Relaxed structures: amorphous SiO2/HfO2 with an oxide layer of 75% Pb and 25% Nb

Each slab has the added oxide between SiO2 below and HfO2 above. Learned potentials melted, quenched and relaxed it. DFT then relaxed only its middle, for up to 12 steps.

A slab (Hf24Nb2O107Pb6Si24), relaxed in r2SCAN:
163
Lattice="10.5 0 0 0 10.5 0 0 0 30" pbc="T T F"
O 4.412 6.795 5.393
O 7.144 5.593 5.494
O 6.762 8.245 5.532
O 9.366 8.758 5.541
O 7.743 0.365 5.727
O 1.712 7.989 5.723
O 1.966 5.513 5.929
Si 6.051 6.814 5.908
O 9.973 4.476 5.975
Si 2.872 6.86 6.114
Si 7.913 9.271 6.122
O 7.751 3.126 6.272
Si 8.308 4.665 6.298
O 5.55 1.588 6.402
Si 0.274 8.526 6.361
Si 7.18 1.645 6.602
Si 0.908 4.649 6.835
O 0.64 10.018 6.852
O 3.124 0.401 6.953
O 1.903 3.441 7.358
Si 4.538 0.977 7.52
O 5.881 6.712 7.52
O 10.245 7.582 7.561
O 8.402 5.485 7.695
O 3.268 7.054 7.691
Si 1.796 0.036 7.823
O 7.734 9.245 7.77
O 4.245 4.676 7.896
O 7.498 1.3 8.18
O 0.429 5.288 8.267
Si 4.544 6.226 8.278
Si 9.655 6.299 8.346
Si 3.195 3.532 8.37
O 5.365 10.351 8.371
O 4.045 2.17 8.478
O 1.057 1.199 8.718
Si 6.973 10.341 8.729
O 2.264 9.379 8.869
O 4.68 6.336 9.85
O 2.655 3.97 9.861
O 9.318 6.456 9.911
Si 0.829 1.085 10.305
O 7.273 10.276 10.292
Si 2.428 9.353 10.497
O 7.234 7.744 10.573
O 10.199 10.463 10.557
O 6.946 5.207 10.697
O 2.233 0.448 10.926
Si 8.054 6.387 10.907
O 3.901 8.81 10.899
O 0.327 2.414 11.034
Si 5.429 5.624 11.091
Si 2.966 4.445 11.386
O 1.227 8.583 11.373
Si 7.407 9.117 11.406
O 4.587 4.331 11.573
O 2.514 5.946 11.859
Si 10.397 9.544 11.901
O 8.854 9.034 12.121
O 5.34 6.765 12.228
Si 4.774 8.292 12.195
Si 0.593 3.201 12.413
O 2.207 3.453 12.43
O 10.195 4.525 12.355
O 6.101 9.23 12.386
O 8.445 6.334 12.468
O 0.384 10.268 13.21
Si 9.614 5.664 13.366
O 3.685 8.308 13.38
Nb 2.216 6.938 13.534
O 0.31 6.722 13.583
O 0.184 2.463 13.77
Pb 2.408 0.025 13.99
O 2.871 5.793 14.678
O 9.074 5.14 14.798
O 1.689 8.435 14.914
Si 0.476 2.532 15.378
Pb 7.721 3.28 15.462
O 1.763 1.6 15.659
Pb 3.704 2.735 15.708
O 0.757 4.032 15.905
O 4.768 0.844 16.137
O 9.561 2.064 16.051
O 10.125 9.958 16.356
Nb 0.855 8.608 16.599
Hf 10.018 5.293 16.849
O 9.732 7.253 16.798
Pb 3.78 5.929 16.973
O 7.577 9.823 17.16
O 1.721 6.856 17.277
O 7.407 1.882 17.44
O 8.266 4.459 17.401
O 2.164 9.685 17.386
O 3.061 3.891 17.533
Hf 5.864 0.334 17.602
Hf 9.098 0.638 17.562
Pb 7.392 7.62 17.626
O 5.277 9.204 18.6
O 0.246 1.368 18.684
O 0.386 5.066 18.736
O 5.742 4.965 18.777
O 5.449 1.846 18.918
Hf 6.863 3.315 18.9
O 0.339 8.752 18.885
O 2.74 1.691 19.148
Hf 2.026 3.598 19.276
Hf 1.497 6.957 19.313
Hf 1.877 10.344 19.298
O 2.956 5.599 19.556
O 8.729 0.072 19.654
O 8.271 7.64 19.678
O 2.833 8.329 19.737
O 8.436 2.933 19.993
Pb 9.091 5.348 20.436
Hf 9.867 1.702 20.506
Hf 4.723 5.143 20.506
Hf 4.682 8.892 20.484
Hf 9.548 8.867 20.453
Hf 4.332 1.666 20.588
O 3.4 3.508 20.74
O 3.292 10.448 20.767
O 0.607 3.29 20.87
O 5.933 3.495 20.946
O 5.457 7.005 20.965
O 0.308 7.064 20.954
O 0.533 10.456 20.985
O 5.767 0.04 21.058
O 9.82 1.736 22.634
O 9.819 5.234 22.634
O 9.818 8.735 22.634
O 4.566 1.737 22.658
O 4.565 5.236 22.657
O 4.565 8.736 22.658
O 1.848 1.729 22.843
O 7.093 1.738 22.841
O 1.847 5.231 22.84
O 7.092 5.236 22.842
O 1.848 8.731 22.843
O 7.09 8.737 22.844
Hf 0.733 3.48 23.119
Hf 5.978 3.486 23.14
Hf 0.733 6.981 23.119
Hf 5.978 6.985 23.139
Hf 0.733 10.48 23.122
Hf 5.978 10.487 23.139
Hf 3.313 1.73 24.241
Hf 8.57 1.735 24.222
Hf 3.312 5.23 24.239
Hf 8.57 5.234 24.221
Hf 3.313 8.73 24.241
Hf 8.569 8.735 24.221
O 4.609 3.484 24.615
O 9.864 3.482 24.59
O 4.609 6.982 24.614
O 9.862 6.986 24.588
O 4.608 10.484 24.613
O 9.861 10.485 24.589
O 2.165 3.48 24.657
O 7.423 3.487 24.658
O 2.165 6.98 24.657
O 7.423 6.985 24.656
O 2.165 10.48 24.662
O 7.422 10.488 24.657

A slab (Hf24Nb2O107Pb6Si24), relaxed in r2SCAN:
163
Lattice="10.5 0 0 0 10.5 0 0 0 30" pbc="T T F"
O 4.008 6.889 5.485
O 0.987 2.714 5.623
O 1.86 5.415 5.612
O 1.375 8.033 5.669
O 0.278 0.039 5.816
O 5.607 4.732 5.856
O 6.736 7.254 5.87
O 9.162 8.438 6.023
Si 2.464 6.873 6.082
O 5.872 1.86 6.206
Si 0.933 4.253 6.245
Si 5.41 6.345 6.179
Si 0.179 8.973 6.322
O 9.908 4.815 6.35
Si 1.073 1.298 6.475
O 6.916 9.828 6.469
O 2.594 0.757 6.696
Si 6.163 3.413 6.673
O 7.766 3.491 6.691
Si 7.649 8.38 6.661
Si 6.219 0.589 7.203
Si 8.824 4.387 7.491
O 2.664 7.051 7.702
O 1.383 4.031 7.774
O 5.21 6.527 7.778
O 4.829 0.07 7.899
O 0.377 8.959 7.921
O 0.527 1.597 8.005
Si 3.307 0.58 8.151
O 5.564 3.476 8.173
O 8.032 5.595 8.171
O 7.292 1.156 8.315
O 7.77 8.082 8.271
Si 3.836 6.4 8.629
O 9.531 3.603 8.731
O 3.392 2.081 8.774
Si 0.557 3.048 8.753
O 3.46 4.846 8.752
Si 4.21 3.451 9.037
O 2.446 10.055 9.113
Si 1.024 9.332 9.303
Si 7.574 8.235 9.83
Si 7.069 0.829 9.923
O 3.995 7.176 10.04
O 7.131 9.728 10.187
O 10.387 10.059 10.248
O 1.163 3.188 10.253
O 1.124 8.058 10.357
O 5.627 1.246 10.541
Pb 8.291 5.003 10.454
O 6.546 7.163 10.478
O 4.507 3.415 10.625
O 8.929 7.818 10.638
O 8.191 1.574 10.823
Si 10.247 8.627 11.093
O 10.382 5.282 11.232
Si 5.109 7.12 11.246
Si 1.084 4.29 11.522
Pb 3.519 9.922 11.585
Si 5.102 2.37 11.749
O 2.479 5.108 11.88
O 5.03 5.714 12.027
O 4.95 8.342 12.28
Si 7.838 1.857 12.416
O 6.533 2.829 12.389
O 10.276 8.831 12.666
O 4.518 1.125 12.776
Si 3.811 4.957 12.81
O 0.983 3.395 12.89
O 8.978 2.839 12.983
O 4.176 3.37 13.002
O 0.2 0.899 13.21
O 7.631 0.516 13.259
O 2.209 9.643 13.371
Si 10.411 2.438 13.623
Si 0.63 9.907 13.593
Pb 6.519 9.417 14.155
O 3.751 5.543 14.316
Nb 4.054 1.976 14.587
Pb 2.186 7.564 14.735
O 2.356 1.77 15.056
O 0.285 9.425 15.075
O 10.341 2.664 15.209
O 4.856 0.43 15.458
O 4.681 3.363 15.668
O 8.019 8.381 16.041
Pb 10.075 5.146 16.173
Nb 4.483 5.232 16.309
O 5.952 6.362 16.261
O 3.004 8.805 16.523
O 0.515 7.264 16.631
O 3.004 6.259 16.688
Hf 0.914 1.839 16.775
Hf 9.796 9.062 16.812
O 9.982 0.494 17.073
O 1.285 3.924 17.075
Hf 4.135 10.356 17.272
O 2.567 0.982 17.597
Hf 6.958 7.585 17.602
Hf 2.057 7.662 17.973
O 4.654 4.783 18.135
O 5.514 8.822 18.208
O 5.255 1.242 18.29
O 9.794 5.181 18.46
O 8.416 8.718 18.509
O 0.486 8.807 18.618
O 0.434 2.252 18.79
Hf 1.073 4.301 19.037
O 7.321 6.281 19.062
O 3.096 9.094 19.145
O 2.28 6.041 19.25
O 7.874 0.66 19.819
Hf 6.229 1.811 19.849
O 7.859 3.291 19.814
O 2.642 3.563 20.039
Hf 4.05 5.025 20.023
Hf 9.597 8.863 20.042
Pb 2.461 1.269 20.082
Hf 9.385 1.884 20.097
Hf 8.646 5.239 20.074
Hf 4.703 8.803 20.108
O 5.265 3.512 20.634
O 4.938 6.904 20.59
O 9.926 6.989 20.611
O 5.246 0.136 20.688
O 10.434 0.145 20.655
O 10.293 3.77 20.659
O 3.818 1.81 22.271
O 9.069 1.813 22.26
O 3.818 5.309 22.271
O 9.072 5.315 22.257
O 3.815 8.817 22.271
O 9.069 8.823 22.257
O 1.1 1.814 22.462
O 6.346 1.811 22.465
O 1.101 5.311 22.459
O 6.346 5.314 22.457
O 1.098 8.815 22.464
O 6.344 8.814 22.458
Hf 10.484 0.066 22.744
Hf 10.486 3.562 22.742
Hf 10.488 7.063 22.74
Hf 5.23 0.063 22.754
Hf 5.233 3.562 22.751
Hf 5.232 7.063 22.752
Hf 7.824 1.812 23.847
Hf 7.823 5.314 23.842
Hf 7.821 8.814 23.843
Hf 2.57 1.81 23.857
Hf 2.569 5.308 23.855
Hf 2.568 8.812 23.858
O 3.866 0.062 24.233
O 9.118 0.066 24.22
O 3.866 3.558 24.227
O 9.117 3.564 24.213
O 3.867 7.061 24.227
O 9.119 7.066 24.21
O 1.422 0.064 24.278
O 6.676 0.061 24.276
O 1.422 3.563 24.278
O 6.677 3.566 24.273
O 1.425 7.06 24.273
O 6.678 7.065 24.271

A slab (Hf24Nb2O107Pb6Si24), relaxed in r2SCAN:
163
Lattice="10.5 0 0 0 10.5 0 0 0 30" pbc="T T F"
O 7.545 0.778 5.386
O 10.329 0.141 5.502
O 1.851 8.677 5.614
O 4.796 1.503 5.73
O 2.401 5.958 5.832
O 2.276 0.732 5.88
O 6.737 3.185 5.898
Si 8.825 0.057 6.115
Si 6.364 1.635 6.143
O 4.416 7.71 6.115
O 8.548 8.969 6.11
Si 1.202 10.078 6.207
O 6.147 5.694 6.31
Si 2.773 7.508 6.268
O 2.776 3.269 6.39
Si 3.366 1.736 6.497
O 0.393 4.509 6.846
Si 2.027 4.667 6.8
Si 6.69 4.343 7.011
O 9.346 6.672 7.051
Si 5.548 6.995 7.072
Si 8.456 7.984 7.376
O 8.913 0.657 7.647
O 8.212 4.478 7.553
O 6.854 7.806 7.584
O 6.475 1.238 7.726
Si 9.656 5.201 7.662
O 0.888 9.844 7.798
O 2.497 7.604 7.867
O 3.584 1.217 8.013
O 5.593 3.934 8.153
O 2.55 5.073 8.288
O 4.798 6.534 8.432
Si 7.773 1.135 8.709
O 9.142 8.653 8.68
Si 3.217 6.475 8.778
Si 0.05 9.358 9.1
O 10.115 5.268 9.209
O 8.302 2.476 9.403
Si 3.387 1.506 9.577
O 1.815 1.447 9.709
O 10.085 0.339 9.789
Si 5.194 3.884 9.792
O 7.396 0.034 9.86
O 3.863 3.003 9.873
O 3.048 6.963 10.29
O 0.773 8.662 10.329
Si 0.543 1.346 10.636
O 3.985 0.552 10.744
O 6.296 3.179 10.739
Si 10.13 4.505 10.688
O 4.767 5.184 10.665
O 0.214 2.947 10.841
Si 7.849 2.829 10.936
O 8.634 4.219 11.279
Si 7.859 10.37 11.424
Si 4.011 6.373 11.464
O 0.436 5.568 11.618
O 8.154 1.468 11.817
Si 0.272 9.303 11.77
O 9.156 9.438 11.835
O 0.82 0.358 11.949
O 5.176 7.293 12.07
O 6.725 9.498 12.166
Si 4.157 0.602 12.375
O 2.822 6.177 12.604
O 5.533 1.377 12.733
Si 1.205 6.519 12.704
O 0.865 8.121 12.715
Si 5.604 8.616 12.94
O 4.259 9.555 12.892
O 3.042 1.265 13.356
O 4.492 4.055 13.399
Pb 2.261 3.506 13.517
Nb 5.586 2.74 14.104
O 7.312 3.164 14.107
O 0.785 6.005 14.178
O 5.975 8.191 14.437
Pb 3.276 10.408 15.392
Pb 4.522 6.096 15.503
O 4.888 1.6 15.575
O 2.639 4.019 15.599
O 0.072 8.426 15.691
Nb 0.491 6.758 15.949
O 5.504 4.003 16.018
Pb 7.485 8.274 16.268
Pb 7.716 3.669 16.505
O 9.436 6.005 16.744
O 2.565 1.371 16.827
Hf 3.799 3.051 16.797
O 2.068 6.673 16.945
O 6.203 6.652 16.979
Pb 9.492 0.787 18.259
O 7.203 2.156 18.343
O 3.736 4.527 18.377
O 7.097 9.826 18.422
O 0.993 9.921 18.517
O 0.765 2.071 18.61
O 4.222 2.084 18.623
O 7.584 4.748 18.629
O 0.664 4.723 18.68
O 4.146 10.026 18.654
Hf 9.426 5.828 18.828
O 4.171 7.067 18.792
Hf 2.389 0.873 18.865
Hf 5.799 0.835 19.02
Hf 2.316 6.104 18.956
Hf 6.048 6.258 19.003
O 0.281 7.249 19.091
O 7.968 7.26 19.105
O 9.268 2.296 20.183
Hf 0.604 3.34 20.163
Hf 7.562 3.336 20.152
Hf 4.08 3.481 20.2
Hf 4.103 8.652 20.161
Hf 0.763 8.872 20.164
Hf 7.521 8.904 20.165
O 2.422 2.298 20.429
O 2.375 7.593 20.382
O 5.847 2.274 20.53
O 5.77 4.856 20.529
O 5.902 7.653 20.456
O 9.372 9.759 20.504
O 9.344 4.847 20.631
O 2.422 4.855 20.645
O 2.417 10.113 20.657
O 5.883 10.149 20.682
O 0.614 3.683 22.309
O 4.115 3.683 22.306
O 7.618 3.685 22.304
O 0.607 8.935 22.301
O 4.116 8.933 22.301
O 7.626 8.935 22.301
O 0.615 0.962 22.496
O 4.116 0.958 22.497
O 7.617 0.962 22.493
O 0.613 6.209 22.497
O 4.114 6.208 22.498
O 7.615 6.211 22.493
Hf 2.362 5.094 22.791
Hf 5.865 5.095 22.788
Hf 9.363 5.092 22.789
Hf 2.363 10.348 22.785
Hf 5.868 10.346 22.783
Hf 9.366 10.343 22.786
Hf 0.614 2.428 23.891
Hf 4.116 2.43 23.888
Hf 7.617 2.429 23.887
Hf 0.612 7.682 23.886
Hf 4.115 7.681 23.885
Hf 7.617 7.681 23.884
O 2.365 1.282 24.312
O 5.867 1.281 24.311
O 9.365 1.278 24.314
O 2.365 3.723 24.264
O 5.867 3.723 24.259
O 9.361 3.721 24.263
O 2.363 6.534 24.313
O 5.865 6.533 24.312
O 9.362 6.529 24.313
O 2.361 8.974 24.253
O 5.868 8.973 24.253
O 9.366 8.972 24.264

A slab (Hf24Nb2O107Pb6Si24), relaxed in r2SCAN:
163
Lattice="10.5 0 0 0 10.5 0 0 0 30" pbc="T T F"
O 3.939 5.173 5.44
O 6.318 6.711 5.417
O 8.316 8.392 5.595
O 9.181 1.003 5.737
O 1.421 1.264 5.671
O 1.202 4.577 5.735
O 3.978 0.631 5.872
O 8.992 4.563 5.934
O 10.44 6.802 5.943
O 5.67 9.144 5.904
O 0.269 9.429 5.872
O 6.534 1.057 6.096
Si 5.37 5.598 6.109
Si 6.825 8.054 6.178
Si 0.126 0.5 6.254
O 6.305 4.277 6.265
Si 2.709 4.539 6.328
Si 9.786 8.22 6.302
Si 10.389 5.257 6.416
Si 5.329 0.082 6.546
Si 2.78 1.459 6.54
O 3.137 3.019 6.625
Si 7.97 1.132 6.819
Si 7.769 4.099 6.923
O 8.038 2.604 7.454
O 4.993 6.322 7.509
O 2.613 5.385 7.712
O 7.034 8.044 7.807
O 0.086 0.824 7.867
O 9.595 8.329 7.917
O 8.042 10.459 7.93
O 2.591 0.856 8.041
O 10.423 5.112 8.05
O 5.168 0.045 8.169
O 7.86 4.992 8.273
Si 8.206 8.943 8.496
Si 3.793 6.082 8.552
Si 1.27 0.757 8.968
Si 9.235 4.966 9.143
O 3.284 7.399 9.291
O 4.469 5.041 9.596
O 9.499 6.461 9.749
Si 5.017 0.264 9.762
O 1.082 2.123 9.829
O 1.264 10.008 9.996
O 4.194 1.653 10.15
O 8.199 8.678 10.099
O 6.423 0.44 10.538
O 8.904 4.16 10.509
O 4.399 9.419 10.452
Si 3.699 7.995 10.739
Si 9.129 7.545 10.851
Si 4.992 5.237 11.096
Si 1.133 2.778 11.3
O 1.262 4.364 11.27
O 6.545 4.968 11.38
O 4.57 6.786 11.501
O 10.355 8.318 11.518
Si 1.14 9.325 11.514
Si 4.038 2.363 11.624
O 2.413 8.271 11.648
Si 8.126 4.974 11.732
O 4.237 3.998 11.873
O 8.463 6.557 11.998
Si 6.519 0.79 12.133
O 2.489 2.162 12.074
O 7.767 1.799 12.195
O 10.369 2.273 12.187
O 5.133 1.621 12.546
O 1.122 10.303 12.738
Si 8.972 2.517 12.963
O 8.553 4.11 13.039
Pb 1.998 5.241 13.105
O 6.599 10.061 13.137
O 1.247 3.686 14.35
Pb 1.335 1.378 14.393
O 9.165 1.857 14.42
Pb 5.15 9.522 14.67
O 3.972 0.94 15.304
O 6.575 2.827 15.71
Pb 8.188 8.643 16.037
O 6.497 0.321 16.17
Hf 8.278 1.773 16.211
Pb 0.225 5.055 16.192
Pb 5.566 5.354 16.338
Nb 5.186 1.772 16.403
O 9.214 0.036 16.759
O 9.322 3.384 16.822
O 9.286 6.898 16.787
O 4.194 6.963 16.809
O 4.224 3.42 16.869
O 5.185 1.402 18.42
O 7.848 1.799 18.378
O 7.851 8.67 18.415
O 2.706 5.224 18.58
O 5.237 5.211 18.632
O 7.942 5.19 18.622
O 10.478 5.178 18.624
O 2.657 8.955 18.572
O 2.756 1.578 18.676
O 10.381 1.69 18.73
Hf 3.889 7.044 18.744
O 10.374 8.729 18.69
O 5.084 8.916 18.722
Hf 9.139 6.939 18.811
Hf 9.188 10.434 18.841
Hf 9.135 3.484 18.915
Hf 3.804 3.555 18.889
Nb 3.756 10.425 19.17
Hf 6.539 1.717 20.068
Hf 6.585 5.239 20.145
Hf 1.313 5.259 20.137
Hf 6.549 8.697 20.092
Hf 1.245 1.735 20.17
Hf 1.226 8.695 20.151
O 7.645 10.484 20.247
O 2.368 3.465 20.346
O 2.4 7.031 20.252
O 7.674 7.003 20.334
O 7.645 3.401 20.375
O 5.112 3.365 20.48
O 5.157 6.981 20.512
O 5.085 0.063 20.612
O 10.383 3.475 20.598
O 10.398 6.948 20.568
O 2.463 10.446 20.572
O 10.415 10.458 20.592
O 1.031 5.218 22.248
O 1.032 8.716 22.25
O 1.03 1.708 22.25
O 6.281 1.709 22.253
O 6.281 5.214 22.252
O 6.281 8.715 22.252
O 3.753 1.719 22.446
O 9.003 1.72 22.446
O 3.754 5.218 22.447
O 9.002 5.218 22.445
O 3.753 8.717 22.445
O 9.005 8.717 22.445
Hf 4.868 3.469 22.739
Hf 10.116 3.47 22.735
Hf 4.868 6.969 22.736
Hf 10.119 6.968 22.733
Hf 4.869 10.468 22.735
Hf 10.119 10.468 22.733
Hf 2.283 1.715 23.835
Hf 7.533 1.716 23.837
Hf 2.282 5.217 23.834
Hf 7.533 5.217 23.837
Hf 2.283 8.716 23.834
Hf 7.535 8.716 23.836
O 0.99 3.469 24.204
O 6.24 3.467 24.21
O 0.989 6.969 24.206
O 6.24 6.971 24.208
O 0.989 10.468 24.206
O 6.241 10.469 24.208
O 3.43 3.467 24.262
O 8.681 3.469 24.262
O 3.43 6.967 24.26
O 8.682 6.966 24.261
O 3.43 10.467 24.259
O 8.681 10.467 24.259

A slab (Hf24Nb2O107Pb6Si24), relaxed in r2SCAN:
163
Lattice="10.5 0 0 0 10.5 0 0 0 30" pbc="T T F"
O 1.486 5.811 5.262
O 2.027 2.975 5.518
O 1.448 0.438 5.556
O 0.643 8.482 5.619
O 9.312 0.175 5.937
O 3.98 1.221 5.934
O 10.128 4.132 6.015
Si 1.259 4.335 5.976
O 6.756 0.891 6.099
Si 1.515 7.2 6.171
O 5.111 9.277 6.18
Si 0.287 9.986 6.178
Si 2.407 1.551 6.252
O 3.102 7.544 6.385
Si 5.26 0.381 6.504
Si 8.188 0.898 6.911
Si 4.492 8.036 7.063
O 8.543 2.497 7.238
O 7.865 5.227 7.192
Si 9.067 4.085 7.27
O 5.612 6.841 7.259
O 1.867 4.511 7.479
O 0.76 6.857 7.577
O 0.387 9.993 7.801
O 2.063 1.444 7.882
O 5.217 0.581 8.105
Si 6.961 6.324 8.057
O 8.077 10.421 8.256
Si 0.943 5.465 8.399
O 10.018 4.666 8.521
O 7.754 7.709 8.49
O 4.125 8.691 8.52
Si 0.948 0.635 8.802
Si 7.744 9.171 9.241
Si 4.861 9.972 9.213
O 10.343 1.685 9.384
O 6.588 5.439 9.357
O 1.711 5.4 9.831
O 6.239 9.406 9.891
O 8.333 3.405 10.038
O 1.53 10.214 9.988
O 4.073 0.342 10.321
Si 9.703 2.654 10.535
O 2.754 2.837 10.472
Si 7.279 4.557 10.53
O 8.781 9.236 10.469
Si 1.855 4.178 10.944
O 0.315 3.667 11.084
Si 3.371 1.535 11.225
O 6.058 3.798 11.262
O 8.03 5.565 11.525
Si 1.757 9.813 11.567
O 9.302 1.784 11.83
O 2.885 8.711 11.89
Si 9.211 9.183 12.041
O 2.256 0.782 12.143
O 4.56 1.884 12.249
O 0.295 9.445 12.18
O 2.386 4.67 12.349
Si 5.718 2.961 12.595
O 8.856 7.736 12.618
O 6.181 7.157 12.677
Pb 4.966 9.05 12.698
Si 7.693 6.595 12.76
O 8.331 10.239 12.936
Si 8.427 1.357 13.109
O 6.967 2.042 13.062
Pb 3.725 5.723 13.712
O 5.126 3.865 13.769
O 8.083 5.79 14.108
Pb 10.207 5.011 14.297
O 9.118 1.82 14.49
Pb 3.637 2.242 15.137
O 3.006 4.404 15.427
Pb 6.689 4.939 15.908
O 2.785 7.922 15.974
Si 9.017 2.212 16.092
O 9.237 3.852 16.134
O 0.042 6.242 16.155
O 5.118 2.817 16.586
O 4.761 6.067 16.709
O 10.334 1.563 16.779
O 7.657 1.691 16.76
O 5.37 8.996 16.779
O 0.324 9.482 16.889
Hf 1.121 7.678 17.114
Nb 3.407 4.569 17.323
O 7.787 6.32 17.329
Nb 4.183 7.799 17.291
O 2.427 2.952 17.534
Hf 9.39 5.405 17.66
Si 0.15 0.318 17.758
O 2.283 5.896 17.807
Pb 7.653 9.154 18.087
Hf 6.256 2.294 18.165
O 7.666 3.781 18.46
O 2.545 8.346 18.499
O 10.197 7.166 18.644
O 4.822 4.075 18.679
O 1.379 0.653 18.784
O 9.502 0.137 18.907
O 4.326 1.237 18.964
O 6.654 0.412 19.257
O 10.02 4.326 19.334
O 4.803 7.564 19.251
Hf 2.601 2.178 19.363
O 2.615 4.173 19.99
O 7.702 7.873 20.069
O 6.292 2.72 20.425
Hf 8.062 3.962 20.402
Hf 2.776 7.867 20.41
Hf 5.28 0.725 20.636
Hf 9.954 7.643 20.622
Hf 0.063 0.447 20.664
Hf 4.694 4.218 20.662
O 6.484 5.365 20.714
O 1.157 9.123 20.679
O 1.113 2.261 20.796
Hf 0.78 4.419 20.841
O 1.289 6.445 20.752
Hf 5.999 7.268 20.789
O 3.92 2.309 21.212
O 9.052 2.446 21.224
O 9.224 5.763 21.238
O 4.014 6.132 21.237
O 4.167 9.391 21.153
O 9.247 9.488 21.291
O 5.247 0.662 22.85
O 10.494 0.671 22.838
O 5.251 4.164 22.847
O 10.496 4.169 22.841
O 10.498 7.666 22.842
O 5.251 7.657 22.853
O 2.72 0.657 23.034
O 7.966 0.672 23.042
O 2.721 4.157 23.036
O 7.969 4.174 23.047
O 2.725 7.656 23.041
O 7.969 7.669 23.045
Hf 3.837 2.409 23.327
Hf 9.082 2.421 23.326
Hf 3.839 5.905 23.331
Hf 9.084 5.92 23.331
Hf 3.837 9.408 23.332
Hf 9.082 9.421 23.325
Hf 1.247 0.659 24.422
Hf 6.498 0.667 24.435
Hf 1.248 4.157 24.425
Hf 6.498 4.167 24.437
Hf 1.249 7.657 24.426
Hf 6.5 7.664 24.44
O 2.396 2.406 24.849
O 5.204 2.416 24.804
O 10.454 2.417 24.798
O 2.393 5.904 24.85
O 5.201 5.909 24.813
O 10.452 5.915 24.804
O 2.392 9.407 24.849
O 5.201 9.414 24.811
O 10.451 9.421 24.796
O 7.647 2.418 24.857
O 7.646 5.92 24.863
O 7.644 9.418 24.855

A slab (Hf24Nb2O107Pb6Si24), relaxed in r2SCAN:
163
Lattice="10.5 0 0 0 10.5 0 0 0 30" pbc="T T F"
O 1.109 0.936 5.44
O 3.78 10.468 5.361
O 6.567 9.819 5.62
O 9.047 0.356 5.65
O 8.426 7.992 5.778
Si 2.573 0.771 6.12
Si 8.095 9.594 6.152
Si 10.237 1.318 6.275
O 10.096 2.97 6.285
O 6.473 6.124 6.277
Si 5.128 10.182 6.285
O 3.135 2.263 6.459
O 8.878 5.301 6.524
Si 7.968 6.648 6.634
O 5.051 3.951 6.804
O 5.435 1.147 6.967
Si 9.962 4.317 7.247
O 4.681 8.892 7.17
Si 4.541 2.48 7.255
Si 5.628 5.337 7.427
O 0.673 5.413 7.526
O 2.347 10.496 7.556
O 10.433 0.871 7.829
O 8.275 9.634 7.765
O 2.32 7.533 7.945
O 4.578 6.407 8.035
O 7.896 7.128 8.203
Si 3.906 7.888 8.184
Si 0.96 6.769 8.42
O 10.276 7.886 8.408
O 6.603 4.826 8.626
Si 1.273 0.52 8.66
O 9.624 3.639 8.694
Si 8.754 8.41 8.716
O 4.354 2.448 8.861
O 1.841 1.86 9.372
O 2.737 4.378 9.522
O 4.125 8.604 9.627
Si 3.072 2.816 9.787
O 1.02 9.905 9.803
O 7.69 2.109 9.872
O 1.099 6.353 9.986
Si 8.886 3.135 10.072
Si 6.778 4.989 10.241
O 8.42 8.875 10.195
Si 2.321 5.511 10.594
O 8.301 4.549 10.674
O 6.621 6.551 10.717
O 5.693 4.092 10.99
O 3.515 6.51 10.993
Si 3.841 8.078 11.122
O 9.864 2.45 11.263
Pb 6.12 2.029 11.41
O 3.345 2.628 11.387
Si 1.093 9.539 11.378
O 2.559 8.913 11.723
Si 8.806 9.021 11.745
O 10.38 8.557 11.843
O 1.927 4.777 11.966
O 5.126 8.206 12.108
O 8.765 0.1 12.171
O 0.856 0.434 12.198
Si 6.436 7.181 12.188
Si 9.93 1.266 12.395
O 7.737 8.12 12.57
Si 2.865 3.599 12.66
O 4.135 4.307 13.335
O 6.209 6.02 13.28
O 1.859 2.869 13.632
O 6.536 3.29 13.761
Pb 0.07 4.488 13.793
Pb 2.899 0.416 13.938
O 9.776 1.795 13.91
Si 5.634 4.604 13.923
Pb 3.225 7.152 14.757
O 1.965 9.098 14.808
Pb 6.939 1.219 14.978
O 1.607 5.599 15.023
O 5.362 5.05 15.478
O 4.692 0.583 15.623
O 1.727 1.225 15.831
Hf 10.296 1.774 15.939
O 10.34 3.827 15.994
O 9.858 10.309 16.286
O 8.225 2.215 16.54
Hf 1.159 9.275 16.672
O 4.279 7.708 16.795
Hf 1.104 5.218 16.929
Hf 3.413 1.698 16.965
Si 5.557 4.54 17.014
O 1.116 7.332 16.976
O 7.131 9.911 16.979
Hf 5.187 9.594 17.084
O 4.96 3.047 17.168
O 2.422 3.655 17.195
O 3.02 10.041 17.301
O 7.149 4.63 17.36
Nb 8.546 3.453 18.045
O 4.62 5.349 18.1
O 9.991 1.927 18.21
Hf 8.799 10.395 18.249
O 4.89 0.791 18.325
O 9.966 4.861 18.318
O 0.681 10.169 18.48
Nb 3.739 7.101 18.795
O 2.586 1.723 18.858
O 2.111 5.633 18.906
O 9.178 8.626 18.859
O 4.872 8.746 18.942
Hf 3.285 3.822 19.119
O 7.448 2.753 19.279
O 2.301 8.27 19.396
Hf 3.207 10.216 19.401
O 7.256 0.042 19.653
Hf 5.929 1.523 20.092
Hf 0.695 1.646 20.096
Hf 0.37 8.861 20.103
Hf 0.406 5.071 20.182
Pb 6.964 8.313 20.202
O 4.689 3.177 20.358
O 1.786 3.528 20.363
O 4.372 6.739 20.427
O 9.773 0.114 20.553
O 9.818 3.409 20.566
O 10.195 6.933 20.601
O 1.796 0.016 20.733
O 4.62 0.111 20.725
O 0.578 1.707 22.25
O 0.581 5.204 22.248
O 0.58 8.705 22.25
O 5.83 1.708 22.256
O 5.83 5.209 22.256
O 5.833 8.704 22.254
O 8.551 1.709 22.443
O 8.553 5.211 22.443
O 8.555 8.709 22.444
O 3.305 1.71 22.452
O 3.303 5.211 22.45
O 3.303 8.712 22.452
Hf 4.419 3.462 22.741
Hf 9.667 3.459 22.73
Hf 4.417 6.962 22.742
Hf 9.669 6.96 22.731
Hf 4.419 10.46 22.743
Hf 9.668 10.46 22.732
Hf 1.832 1.709 23.836
Hf 7.085 1.707 23.838
Hf 1.831 5.207 23.836
Hf 7.086 5.21 23.837
Hf 1.83 8.708 23.837
Hf 7.087 8.706 23.838
O 0.538 3.46 24.204
O 5.791 3.462 24.213
O 0.537 6.959 24.205
O 5.791 6.964 24.212
O 0.539 10.459 24.205
O 5.793 10.458 24.212
O 2.979 3.46 24.264
O 8.232 3.459 24.256
O 2.977 6.96 24.265
O 8.234 6.958 24.261
O 2.978 10.46 24.267
O 8.234 10.458 24.259
